Relaxed surfaces of Sc5Te7 (P21/m)

Miller indices refer to the conventional cell with roughly a = 17.0 Å, b = 4.1 Å, c = 20.3 Å, beta = 77.9°. A slab's termination, or an adsorbate's site, needn't be the most stable one. Unless it was free, the lattice is the bulk crystal's, which may come from another functional.

A (001) slab (20 Sc and 28 Te atoms), relaxed in r2SCAN+rVV10:
48
Lattice="4.112 0 0 0 17.0405 0 0 0 33.9856" pbc="T T F"
Te 1.028 2.594 7.527
Te 3.084 16.042 8.073
Te 1.028 12.485 8.798
Sc 3.084 3.748 9.059
Sc 1.028 0.355 9.423
Te 3.084 9.011 9.513
Sc 3.084 13.995 10.105
Te 1.028 5.517 10.265
Sc 1.028 10.531 10.797
Te 3.084 1.869 11.154
Sc 3.084 7.211 11.641
Te 1.028 15.525 11.648
Te 3.084 12.039 12.406
Sc 1.028 3.507 12.467
Te 1.028 8.584 13.123
Sc 1.028 13.616 13.72
Te 3.084 5.084 13.814
Te 1.028 1.539 14.532
Sc 1.028 6.6 15.248
Te 3.084 15.146 15.187
Te 1.028 11.632 15.881
Sc 3.084 3.013 15.955
Te 3.084 8.166 16.602
Sc 1.028 16.67 16.688
Sc 3.084 13.106 17.298
Te 1.028 4.57 17.383
Sc 1.028 9.723 18.031
Te 3.084 1.104 18.105
Sc 3.084 6.136 18.737
Te 1.028 14.631 18.798
Te 3.084 11.197 19.454
Te 1.028 7.652 20.171
Sc 3.084 16.16 20.265
Te 3.084 4.152 20.863
Sc 3.084 9.229 21.519
Te 1.028 0.697 21.579
Sc 1.028 5.525 22.345
Te 3.084 14.252 22.337
Te 1.028 10.867 22.832
Sc 3.084 2.205 23.189
Te 3.084 7.219 23.721
Sc 1.028 15.781 23.88
Te 1.028 3.724 24.473
Sc 3.084 12.381 24.562
Sc 1.028 8.988 24.926
Te 3.084 0.251 25.188
Te 1.028 13.735 25.912
Te 3.084 10.142 26.458

A (314) slab (80 Sc and 112 Te atoms), relaxed in r2SCAN+rVV10:
192
Lattice="21.0371 0 0 -7.9051 22.6013 0 0 0 23.8846" pbc="T T F"
Te 12.026 2.525 6.994
Te 7.931 3.314 7.038
Te 5.561 12.455 7.033
Te 3.874 4.159 7.126
Te -0.215 5.049 7.083
Te 13.704 10.876 7.149
Te -1.709 18.014 7.114
Te 11.261 19.613 7.1
Te 12.972 6.926 7.439
Te 8.882 7.834 7.402
Te 4.895 8.533 7.449
Te -3.147 9.913 7.408
Te 1.592 13.311 7.398
Te -2.36 14.071 7.419
Te 2.533 17.196 7.407
Te 7.364 20.49 7.417
Te 3.349 21.217 7.423
Te 3.152 0.226 7.548
Te 16.157 1.816 7.494
Te 16.969 6.073 7.512
Te 0.796 9.273 7.484
Te 9.736 11.749 7.457
Te 14.544 14.955 7.463
Te 10.623 15.675 7.458
Te 6.53 16.479 7.5
Te -5.592 18.885 7.492
Te -0.753 22.022 7.517
Te 20.103 1.12 7.57
Sc 9.564 1.242 7.603
Sc 13.517 0.422 7.657
Sc 5.571 2.001 7.741
Sc 1.662 2.771 7.736
Sc 11.319 9.279 7.72
Sc 7.258 10.129 7.722
Sc 3.328 10.835 7.735
Sc 18.537 3.552 7.773
Sc -1.519 7.455 7.77
Sc 15.252 8.557 7.753
Sc -0.841 11.624 7.816
Sc 12.207 13.205 7.76
Sc 4.164 14.794 7.78
Sc -0.049 15.825 7.776
Sc -4.009 16.477 7.781
Sc 12.964 17.374 7.795
Sc 9.001 18.044 7.803
Sc 4.912 18.851 7.821
Sc -3.11 20.541 7.784
Sc 9.911 22.052 7.83
Sc 12.78 6.77 10.272
Sc 8.85 7.531 10.332
Sc 4.841 8.285 10.314
Sc 3.15 21.401 10.318
Te 9.623 1.171 10.441
Te 10.498 5.176 10.414
Te 6.454 6.01 10.398
Sc 16.935 5.97 10.424
Sc -3.236 10.07 10.356
Sc 9.74 11.689 10.382
Te 16.182 12.433 10.413
Sc 1.65 13.303 10.396
Sc -2.468 14.062 10.371
Sc 10.537 15.643 10.419
Sc 2.504 17.271 10.365
Sc -5.617 18.929 10.429
Sc 7.376 20.466 10.409
Te 13.651 0.334 10.509
Sc 16.121 1.991 10.479
Te 1.565 2.778 10.531
Te 14.517 4.402 10.47
Te 2.44 6.788 10.47
Te 15.339 8.459 10.544
Sc 0.978 9.142 10.502
Te 11.319 9.265 10.535
Te 7.27 10.113 10.527
Te 3.282 10.893 10.534
Te 12.231 13.22 10.546
Te 8.117 14.049 10.458
Sc 14.647 14.875 10.479
Sc 6.605 16.474 10.513
Te 0.878 19.666 10.468
Sc -0.704 22.252 10.486
Sc 3.192 0.407 10.582
Sc 20.324 1.156 10.593
Te 5.591 1.946 10.569
Te 18.556 3.572 10.582
Te -1.594 7.594 10.579
Te -0.761 11.649 10.593
Te 4.156 14.813 10.57
Te -0.007 15.743 10.558
Te -3.98 16.504 10.583
Te 12.971 17.329 10.579
Te 9.013 18.11 10.604
Te 4.913 18.928 10.608
Te -3.123 20.438 10.575
Te -7.169 21.291 10.562
Te 9.831 22.102 10.612
Te 12.126 2.794 13.302
Te 4.054 4.42 13.315
Sc 10.358 5.21 13.291
Sc 6.453 5.96 13.303
Te 12.946 6.865 13.272
Te 8.909 7.676 13.323
Te 4.863 8.53 13.31
Te -3.173 10.04 13.277
Te 13.764 10.857 13.281
Te 9.806 11.638 13.305
Te 5.72 12.464 13.301
Te 1.748 13.224 13.326
Te -2.416 14.154 13.315
Te 10.546 15.748 13.339
Te 2.501 17.319 13.291
Te 11.458 19.703 13.349
Te 7.438 20.509 13.341
Te 3.334 21.373 13.306
Te 16.165 1.964 13.415
Te 8.08 3.588 13.354
Sc 14.562 4.375 13.406
Te 0.022 5.196 13.443
Te 17.031 6.032 13.376
Sc 2.444 6.716 13.399
Te 0.862 9.302 13.417
Sc 16.172 12.493 13.372
Sc 8.13 14.092 13.405
Te 14.66 14.919 13.426
Te -1.542 18.074 13.351
Te -5.53 18.855 13.357
Sc 0.762 19.825 13.383
Te -0.7 22.179 13.415
Te 3.191 0.356 13.487
Sc 13.747 0.396 13.461
Te 20.185 1.19 13.47
Sc 15.401 8.501 13.476
Sc 7.357 10.038 13.456
Sc -0.764 11.697 13.52
Sc 12.24 13.325 13.466
Sc 4.208 14.906 13.514
Sc 0.09 15.665 13.488
Te 6.595 16.535 13.472
Sc 13.037 17.279 13.503
Sc 4.976 18.897 13.529
Sc -1.41 7.566 13.567
Sc -3.101 20.682 13.571
Sc -7.11 21.436 13.553
Sc 9.997 22.197 13.612
Sc 12.145 2.814 16.111
Sc 7.983 3.595 16.148
Sc 4.074 4.365 16.144
Sc 12.866 6.915 16.055
Sc 4.85 8.426 16.1
Sc -3.172 10.116 16.063
Sc 13.777 10.924 16.082
Sc 9.813 11.593 16.089
Sc 5.749 12.491 16.104
Sc 1.789 13.142 16.108
Sc -2.424 14.173 16.105
Sc 10.57 15.762 16.125
Sc 2.581 17.344 16.069
Sc -1.588 18.133 16.149
Sc 7.525 20.411 16.132
Sc 3.259 21.513 16.115
Sc 17.165 5.944 16.228
Sc -5.518 18.839 16.163
Sc 11.458 19.689 16.164
Sc 0.081 5.125 16.282
Te 10.579 5.246 16.315
Te 6.493 6.14 16.337
Te 13.713 0.293 16.373
Te 14.526 4.55 16.391
Te 2.493 6.945 16.367
Te 7.332 10.082 16.392
Te 16.247 12.488 16.385
Te 12.154 13.292 16.427
Te 8.233 14.012 16.421
Te 13.041 17.219 16.428
Te 0.944 19.694 16.401
Te -3.155 20.434 16.436
Te 9.805 22.041 16.445
Te -1.609 7.751 16.462
Te 15.413 8.478 16.467
Te -0.793 11.771 16.477
Te 4.1 14.897 16.466
Te 0.148 15.657 16.487
Te 4.887 19.054 16.477
Te -7.142 21.133 16.483
Te 9.073 18.092 16.735
Te 9.86 1.317 16.802
Te 5.771 2.207 16.758
Te 1.714 3.052 16.846
Te 11.516 9.354 16.785
Te 3.449 10.954 16.771
Te 18.656 3.841 16.891
Te -3.821 16.513 16.852

A (100) slab (20 Sc and 28 Te atoms), relaxed in r2SCAN+rVV10 with the first 28 atoms held:
48
Lattice="4.112 0 0 0 20.3157 0 0 0 32.6823" pbc="T T F"
Te 3.084 5.213 12.147
Sc 3.084 0.164 12.19
Sc 3.084 10.309 12.181
Te 3.084 15.357 12.202
Sc 1.028 3.447 13.365
Te 1.028 8.569 13.353
Sc 1.028 13.618 13.374
Te 1.028 18.713 13.408
Te 3.084 1.81 14.57
Sc 3.084 6.866 14.578
Te 3.084 11.954 14.619
Sc 3.084 17.01 14.749
Te 1.028 5.163 15.756
Sc 1.028 10.203 15.827
Te 1.028 15.261 15.765
Te 3.084 8.49 16.957
Te 3.084 18.68 16.976
Sc 3.084 3.368 17.092
Te 1.028 1.742 18.105
Te 1.028 11.916 18.135
Sc 1.028 17.092 18.161
Te 3.084 5.138 19.342
Sc 3.084 10.22 19.275
Te 3.084 15.198 19.286
Sc 1.028 3.306 20.524
Te 1.028 8.469 20.482
Sc 1.028 13.583 20.539
Te 1.028 18.618 20.507
Te 3.084 1.391 7.1
Sc 1.028 0.335 8.544
Te 1.028 15.267 8.586
Te 3.084 8.537 9.78
Te 3.084 18.739 9.758
Sc 3.084 13.803 9.885
Te 1.028 11.937 10.869
Sc 1.028 17.032 10.904
Te 1.028 1.83 10.98
Sc 1.028 7.057 11.03
Te 3.084 1.678 21.647
Sc 3.084 16.886 21.566
Sc 3.084 6.681 21.759
Te 3.084 11.867 21.787
Sc 1.028 9.988 22.814
Te 1.028 15.268 22.823
Te 1.028 5.128 22.969
Sc 3.084 3.101 24.078
Te 3.084 8.545 24.08
Te 1.028 2.189 25.615

A (30-2) slab (60 Sc and 84 Te atoms), relaxed in r2SCAN+rVV10 with the first 54 atoms held:
144
Lattice="4.112 0 0 0 75.8701 0 0 0 28.28" pbc="T T F"
Sc 1.028 11.484 11.649
Te 3.084 9.448 11.911
Te 1.028 28.466 11.878
Te 3.084 47.404 11.943
Te 1.028 66.422 11.909
Sc 3.084 64.386 12.172
Sc 1.028 45.457 12.31
Te 1.028 24.313 12.528
Te 3.084 43.262 12.489
Te 1.028 62.283 12.489
Te 3.084 5.39 12.583
Sc 1.028 3.225 12.84
Sc 3.084 22.314 12.891
Sc 1.028 41.261 12.906
Sc 3.084 60.241 12.877
Te 3.084 1.263 13.192
Te 1.028 20.192 13.21
Te 3.084 39.18 13.211
Te 1.028 58.164 13.167
Sc 1.028 37.076 13.527
Sc 3.084 56.096 13.52
Sc 3.084 18.073 13.668
Te 1.028 16.056 13.813
Te 3.084 35.052 13.806
Te 1.028 54.048 13.831
Te 3.084 72.988 13.84
Sc 1.028 71.082 14.036
Sc 3.084 51.85 14.244
Te 1.028 49.944 14.44
Te 3.084 68.884 14.449
Te 1.028 12.009 14.474
Te 3.084 31.006 14.467
Sc 1.028 28.988 14.612
Sc 3.084 9.986 14.753
Sc 1.028 66.836 14.76
Te 1.028 7.882 15.069
Te 3.084 26.87 15.07
Te 1.028 45.798 15.088
Te 3.084 64.768 15.113
Sc 3.084 5.801 15.374
Sc 1.028 24.748 15.389
Sc 3.084 43.837 15.44
Sc 1.028 62.69 15.403
Te 1.028 41.672 15.697
Te 1.028 3.8 15.791
Te 3.084 22.748 15.752
Te 3.084 60.649 15.791
Sc 3.084 1.604 15.97
Sc 1.028 58.546 16.108
Te 1.028 75.527 16.337
Te 3.084 18.596 16.402
Te 1.028 37.613 16.369
Te 3.084 56.51 16.371
Sc 3.084 35.578 16.632
Te 3.084 75.693 6.801
Te 1.028 19.061 7.419
Sc 1.028 74.193 7.781
Te 1.028 15.041 7.913
Te 3.084 71.826 7.933
Sc 3.084 17.182 8.015
Te 3.084 34.138 8.113
Te 1.028 52.858 8.068
Te 3.084 67.834 8.194
Te 1.028 48.872 8.262
Te 1.028 11.087 8.596
Sc 3.084 50.917 8.631
Sc 1.028 69.918 8.597
Te 3.084 30.157 8.709
Sc 1.028 32.16 8.661
Sc 3.084 13.163 8.816
Te 1.028 7.053 8.852
Te 3.084 25.649 8.886
Sc 3.084 9.074 9.201
Sc 1.028 65.915 9.187
Sc 3.084 46.874 9.254
Te 3.084 63.956 9.301
Te 1.028 44.939 9.357
Sc 1.028 24.043 9.679
Sc 3.084 5.032 9.848
Te 1.028 3.111 9.869
Te 3.084 21.774 9.938
Te 1.028 40.723 9.983
Te 3.084 59.712 9.958
Sc 1.028 19.727 10.235
Sc 3.084 38.857 10.443
Sc 1.028 57.823 10.411
Te 1.028 36.721 10.537
Te 3.084 55.672 10.513
Te 1.028 74.526 10.577
Te 3.084 17.651 10.765
Sc 1.028 53.509 10.845
Sc 1.028 15.497 10.905
Sc 3.084 34.632 10.879
Sc 3.084 72.607 10.95
Te 1.028 70.402 11.268
Te 3.084 51.525 11.364
Sc 3.084 30.393 11.537
Te 1.028 32.624 11.476
Te 3.084 13.579 11.598
Sc 1.028 16.668 16.744
Te 1.028 33.483 16.682
Te 3.084 14.437 16.804
Te 1.028 71.406 16.916
Te 3.084 52.53 17.012
Sc 1.028 50.325 17.33
Sc 1.028 12.43 17.401
Sc 3.084 31.565 17.375
Sc 3.084 69.423 17.435
Te 1.028 29.411 17.515
Te 3.084 10.341 17.743
Te 3.084 48.406 17.703
Sc 1.028 8.205 17.837
Te 1.028 67.26 17.767
Sc 3.084 65.109 17.869
Sc 3.084 27.334 18.045
Te 3.084 6.339 18.297
Te 1.028 25.288 18.342
Te 1.028 63.219 18.322
Sc 1.028 42.03 18.432
Te 3.084 43.951 18.411
Sc 3.084 23.018 18.601
Te 3.084 2.122 18.923
Sc 1.028 0.188 19.026
Te 1.028 58.976 18.979
Sc 1.028 37.988 19.079
Sc 3.084 57.017 19.093
Te 1.028 21.413 19.394
Te 3.084 40.009 19.428
Sc 1.028 33.899 19.464
Sc 3.084 14.902 19.619
Te 1.028 16.905 19.571
Sc 1.028 72.015 19.649
Te 3.084 35.975 19.684
Sc 3.084 53.014 19.683
Te 3.084 74.06 20.018
Te 1.028 55.097 20.086
Te 1.028 12.923 20.167
Te 3.084 70.074 20.212
Sc 1.028 29.88 20.265
Te 1.028 51.106 20.347
Te 3.084 32.021 20.367
Sc 3.084 48.739 20.499
Te 3.084 28 20.861
Te 1.028 47.238 21.479

A (211) slab (60 Sc and 84 Te atoms), relaxed in r2SCAN+rVV10:
144
Lattice="18.9213 0 0 5.664 19.9388 0 0 0 25.865" pbc="T T F"
Te 5.502 4.208 7.367
Te 16.272 16.951 7.406
Te 12.09 17.585 7.507
Te 13.055 10.604 7.584
Te 8.879 11.239 7.643
Te 9.764 4.096 7.703
Te 8.023 18.358 8.036
Te 4.82 12.173 8.336
Te 1.781 5.705 8.418
Te 19.553 12.747 8.376
Te 22.906 19.068 8.406
Te 16.399 6.394 8.515
Sc 17.765 14.909 8.541
Sc 13.83 15.86 8.592
Sc 14.543 8.493 8.658
Sc 10.625 9.466 8.738
Sc 11.294 1.981 8.768
Te 18.863 19.894 8.771
Sc 7.437 2.819 8.931
Sc 9.889 16.614 8.981
Sc 4.483 6.078 9.085
Sc 6.806 10.239 9.136
Te 15.573 13.38 9.144
Sc 3.363 3.11 9.157
Te 12.324 6.971 9.223
Te 9.076 0.489 9.487
Te 11.657 14.129 9.495
Sc 5.905 17.33 9.507
Te 8.35 7.734 9.57
Sc 21.469 11.009 9.602
Sc 18.303 4.424 9.69
Te 5.275 1.141 9.812
Te 7.622 14.901 9.946
Sc 20.936 18.062 9.912
Sc 16.754 18.353 9.932
Te 0.934 2.078 10.035
Te 4.309 8.716 10.021
Sc 17.616 11.531 10.111
Sc 14.447 5.075 10.158
Sc 13.348 11.904 10.201
Sc 10.088 5.461 10.263
Te 19.251 9.225 10.331
Te 16.059 2.863 10.499
Te 22.479 15.637 10.472
Sc 5.374 13.496 10.818
Te 18.572 16.232 10.854
Sc 2.028 7.036 11.033
Te 15.315 9.817 10.991
Te 12.033 3.402 11.079
Te 14.404 16.891 11.197
Te 11.091 10.496 11.333
Te 7.853 4.048 11.447
Te 3.928 4.728 11.548
Te 10.365 17.573 11.612
Te 7.119 11.237 11.757
Sc 16.2 14.64 11.817
Sc 12.928 8.263 11.913
Sc 9.656 1.782 12.101
Sc 11.999 15.364 12.072
Te 6.351 18.289 12.138
Te 18.769 5.516 12.237
Sc 8.779 8.918 12.23
Te 21.99 11.935 12.185
Sc 5.56 2.355 12.35
Te 21.238 19 12.526
Sc 8.109 16.143 12.588
Te 17.146 19.574 12.625
Te 14.748 6.185 12.708
Te 18.046 12.607 12.672
Sc 1.532 3.076 12.752
Sc 4.907 9.679 12.798
Te 13.925 13.188 12.905
Te 10.66 6.751 12.96
Sc 19.678 10.26 13.067
Sc 23.053 16.863 13.113
Te 7.439 0.365 13.24
Te 6.539 7.332 13.193
Te 9.837 13.754 13.157
Te 3.348 0.939 13.339
Sc 16.476 3.796 13.277
Sc 19.025 17.584 13.515
Sc 15.806 11.021 13.635
Te 5.817 14.423 13.628
Te 18.234 1.65 13.727
Te 2.595 8.004 13.68
Sc 12.586 4.575 13.793
Sc 14.929 18.156 13.764
Sc 8.386 5.299 14.048
Sc 11.657 11.676 13.952
Te 17.467 8.702 14.108
Te 14.22 2.365 14.253
Te 20.657 15.211 14.317
Te 16.732 15.891 14.418
Te 13.494 9.443 14.532
Te 10.181 3.048 14.668
Sc 22.557 12.903 14.832
Te 12.552 16.537 14.786
Te 9.27 10.122 14.874
Te 6.013 3.707 15.011
Sc 19.212 6.443 15.047
Te 2.106 4.302 15.393
Te 8.527 17.076 15.366
Te 5.334 10.714 15.534
Sc 14.497 14.477 15.602
Sc 11.237 8.034 15.664
Sc 10.138 14.864 15.707
Sc 6.969 8.408 15.754
Te 20.276 11.223 15.844
Te 23.652 17.861 15.83
Sc 7.831 1.585 15.933
Te 16.963 5.038 15.919
Sc 3.649 1.877 15.953
Te 19.31 18.798 16.053
Sc 6.282 15.515 16.175
Sc 3.116 8.93 16.263
Te 16.236 12.204 16.295
Sc 18.68 2.609 16.358
Te 12.928 5.809 16.37
Te 15.509 19.449 16.378
Te 12.261 12.968 16.642
Te 9.013 6.558 16.721
Sc 17.779 9.7 16.729
Sc 21.222 16.829 16.708
Sc 20.102 13.861 16.78
Sc 14.696 3.324 16.884
Sc 17.148 17.12 16.934
Te 5.723 0.045 17.094
Sc 13.961 10.473 17.127
Sc 13.291 17.958 17.097
Sc 10.043 11.446 17.207
Sc 10.755 4.079 17.273
Sc 6.82 5.03 17.324
Te 8.186 13.545 17.35
Te 22.805 14.234 17.447
Te 1.679 0.871 17.459
Te 5.032 7.192 17.489
Te 19.765 7.766 17.529
Te 16.562 1.581 17.829
Te 15.706 8.7 18.222
Te 14.822 15.843 18.162
Te 11.531 9.335 18.281
Te 12.495 2.354 18.358
Te 8.313 2.988 18.459
Te 19.083 15.73 18.498

A (100) slab (20 Sc and 28 Te atoms), relaxed in r2SCAN+rVV10 with the first 24 atoms held:
48
Lattice="4.112 0 0 0 20.3157 0 0 0 31.5347" pbc="T T F"
Sc 3.084 6.732 12.143
Te 3.084 1.698 12.175
Te 3.084 11.847 12.2
Sc 3.084 17.01 12.158
Te 1.028 15.178 13.34
Te 1.028 5.118 13.397
Sc 1.028 10.095 13.408
Sc 3.084 3.223 14.521
Te 3.084 8.4 14.547
Te 3.084 18.574 14.577
Sc 1.028 16.947 15.59
Te 1.028 1.635 15.706
Te 1.028 11.826 15.725
Te 3.084 5.055 16.917
Sc 3.084 10.112 16.855
Te 3.084 15.153 16.926
Sc 1.028 3.305 17.933
Te 1.028 8.362 18.063
Sc 1.028 13.45 18.104
Te 1.028 18.506 18.113
Te 3.084 1.603 19.274
Sc 3.084 6.698 19.308
Te 3.084 11.746 19.329
Sc 3.084 16.869 19.317
Te 3.084 18.245 7.108
Sc 3.084 2.979 8.091
Te 1.028 1.332 8.637
Te 1.028 11.76 8.599
Sc 1.028 17.225 8.616
Te 3.084 5.126 9.725
Te 3.084 15.193 9.694
Sc 3.084 10.314 9.886
Te 1.028 8.428 10.874
Sc 1.028 13.611 10.926
Te 1.028 18.639 11.036
Sc 1.028 3.317 11.081
Te 1.028 4.889 20.44
Sc 1.028 10.046 20.554
Te 1.028 15.099 20.613
Sc 1.028 20.091 20.583
Sc 3.084 13.245 21.663
Te 3.084 18.464 21.689
Te 3.084 8.359 21.809
Sc 3.084 3.075 21.859
Sc 1.028 6.466 22.751
Te 1.028 1.493 22.924
Te 1.028 11.773 22.94
Te 3.084 5.035 24.055

A (111) slab (60 Sc and 84 Te atoms), relaxed in r2SCAN+rVV10:
144
Lattice="17.5296 0 0 5.149 20.0779 0 0 0 26.6306" pbc="T T F"
Te 20.097 19.164 7.139
Te 13.576 17.082 7.49
Te 17.012 12.826 7.553
Te 6.321 15.285 7.628
Te 13.881 6.493 7.89
Te 10.489 10.738 7.942
Te 3.237 8.857 7.955
Te 17.889 2.919 8.096
Sc 21.967 17.377 8.082
Sc 15.298 15.016 8.212
Te 7.501 4.149 8.343
Sc 18.83 10.809 8.404
Te 11.081 0.001 8.486
Te 9.546 17.759 8.531
Sc 12.165 8.602 8.605
Sc 15.817 4.49 8.7
Sc 9.18 1.984 8.991
Te 6.398 11.396 9
Te 13.256 13.429 9.12
Sc 11.431 15.916 9.065
Sc 18.477 18.214 9.104
Sc 4.742 13.755 9.328
Te 20.073 15.674 9.253
Te 3.505 5.003 9.497
Te 10.137 7.003 9.506
Te 16.978 9.106 9.52
Sc 8.435 9.504 9.555
Sc 15.43 11.53 9.596
Sc 19.251 7.135 9.661
Te 13.958 2.778 9.812
Sc 5.366 2.964 9.928
Sc 12.352 5.082 9.92
Sc 14.412 18.449 9.965
Te 7.157 0.451 10.056
Sc 7.626 16.426 10.053
Te 9.5 14.074 10.261
Te 5.644 18.492 10.288
Te 16.421 16.335 10.399
Sc 4.538 9.81 10.456
Sc 11.324 11.85 10.548
Te 6.457 7.627 10.625
Te 20.111 12.027 10.566
Sc 1.415 3.265 10.737
Te 13.402 9.756 10.827
Sc 8.253 5.338 10.914
Te 3.436 1.174 10.954
Te 17.063 5.601 10.97
Te 10.327 3.272 11.219
Te 12.437 16.815 11.572
Te 19.322 19.073 11.616
Sc 14.353 14.572 11.684
Te 5.644 14.616 11.8
Sc 21.241 16.919 11.786
Sc 18.119 10.26 12.019
Te 9.335 10.378 12.045
Te 16.355 12.555 12.035
Te 2.617 8.134 12.114
Sc 11.257 8.138 12.088
Te 17.043 1.699 12.307
Sc 15.051 3.647 12.36
Te 13.254 6.048 12.374
Te 6.355 3.775 12.451
Sc 8.266 1.502 12.571
Te 15.389 19.472 12.597
Te 8.521 17.308 12.705
Sc 10.282 15.172 12.804
Te 5.469 10.816 13.088
Sc 3.578 13.014 13.135
Te 12.387 13.005 13.134
Sc 17.544 17.453 13.077
Sc 7.298 8.627 13.237
Te 19.283 15.184 13.182
Te 2.432 4.299 13.449
Sc 14.416 10.856 13.394
Te 9.327 6.478 13.497
Sc 18.136 6.47 13.496
Te 16.245 8.667 13.543
Sc 4.17 2.03 13.554
Sc 11.432 4.311 13.826
Te 13.194 2.175 13.925
Te 6.325 0.011 14.033
Sc 13.448 17.981 14.06
Te 15.359 15.708 14.18
Te 8.46 13.435 14.257
Sc 6.663 15.836 14.27
Te 4.671 17.784 14.324
Sc 10.457 11.346 14.543
Te 19.097 11.349 14.516
Te 5.359 6.928 14.595
Te 12.379 9.105 14.585
Sc 3.595 9.223 14.611
Sc 18.003 2.565 14.845
Te 16.07 4.867 14.831
Sc 7.361 4.911 14.946
Te 2.393 0.41 15.015
Te 9.277 2.668 15.059
Te 11.387 16.211 15.411
Te 4.651 13.882 15.66
Sc 13.462 14.146 15.717
Te 18.278 18.309 15.677
Te 8.312 9.727 15.804
Sc 20.299 16.218 15.894
Te 15.257 11.856 16.006
Te 19.133 7.457 16.065
Sc 10.39 7.633 16.083
Te 5.293 3.149 16.231
Sc 17.176 9.673 16.175
Te 16.07 0.992 16.343
Te 12.214 5.409 16.37
Sc 14.088 3.057 16.577
Te 14.557 19.033 16.575
Sc 7.302 1.034 16.665
Sc 9.362 14.401 16.711
Sc 16.348 16.519 16.703
Te 7.756 16.705 16.818
Sc 6.284 7.953 17.035
Sc 19.993 12.348 16.97
Sc 13.279 9.979 17.076
Te 4.736 10.378 17.111
Te 11.577 12.48 17.125
Te 18.21 14.481 17.133
Sc 16.972 5.728 17.303
Te 1.641 3.809 17.378
Sc 3.237 1.269 17.526
Te 8.458 6.054 17.511
Sc 10.283 3.567 17.566
Te 15.316 8.087 17.631
Sc 12.535 17.499 17.64
Sc 5.897 14.993 17.931
Sc 9.549 10.881 18.026
Te 12.168 1.724 18.099
Te 10.633 19.482 18.144
Sc 2.885 8.674 18.227
Te 14.213 15.334 18.287
Sc 6.416 4.467 18.418
Sc 17.277 2.106 18.549
Te 21.355 16.564 18.535
Te 11.225 8.745 18.688
Te 18.477 10.626 18.676
Te 7.833 12.99 18.74
Te 15.394 4.198 19.003
Te 8.138 2.401 19.141
Te 4.702 6.657 19.078
Te 1.617 0.319 19.492
